Relaxed structures: Fm-3m VN(100) on Im-3m Na(100)

2 cells of VN(100) on 1 of Na(100), with [010] along [001]; the film is strained by +2.1% and +2.1% in the plane and −0.9% along its normal. The learned potential PET-MAD placed the film on the substrate, for up to three pairs of terminations. DFT then relaxed up to 6 Å on each side of the interface, with the rest of the substrate held and the rest of the film rigid, and the same atoms of each slab alone.

The interface (12 N, 6 Na and 12 V atoms), relaxed in r2SCAN+rVV10:
30
Lattice="4.1834 0 0 0 4.1834 0 0 0 38.4" pbc="T T F"
Na 2.096 2.096 7.673
Na 0.002 0.002 9.829
Na 2.094 2.092 11.898
Na 4.169 4.176 14.252
Na 2.062 2.075 16.605
Na 4.153 4.161 18.83
N 0.1 0.09 21.234
N 2.206 2.192 21.283
V 2.138 0.167 21.519
V 0.17 2.119 21.52
V 0.217 0.209 23.347
N 2.271 0.042 23.388
V 2.103 2.091 23.388
N 0.058 2.267 23.389
N 0.075 0.068 25.38
V 2.11 0.218 25.415
V 0.228 2.097 25.417
N 2.265 2.253 25.401
V 0.114 0.108 27.395
N 2.205 0.108 27.395
N 0.114 2.2 27.395
V 2.205 2.2 27.395
N 0.124 0.109 29.416
N 2.216 2.201 29.416
V 2.216 0.109 29.498
V 0.125 2.2 29.498
V 0.116 0.109 31.297
V 2.207 2.201 31.297
N 2.211 0.111 31.523
N 0.12 2.202 31.523

The strained slab of Fm-3m VN(100) alone (12 N and 12 V atoms), relaxed in r2SCAN+rVV10:
24
Lattice="4.1834 0 0 0 4.1834 0 0 0 24" pbc="T T F"
N 0.056 0.088 6.876
N 2.144 2.176 6.876
V 2.083 0.15 7.111
V 0.116 2.115 7.111
N 2.216 0.014 8.976
V 0.171 0.204 8.968
V 2.029 2.06 8.967
N 4.167 2.249 8.977
N 0.003 0.037 10.979
V 2.035 0.198 10.998
V 0.167 2.068 11
N 2.197 2.229 10.979
V 0.049 0.087 12.979
N 2.14 0.087 12.979
N 0.049 2.179 12.979
V 2.14 2.179 12.979
N 0.059 0.088 15.001
N 2.151 2.18 15.001
V 2.151 0.088 15.083
V 0.06 2.179 15.083
V 0.051 0.088 16.881
V 2.142 2.18 16.881
N 2.146 0.09 17.107
N 0.055 2.181 17.107
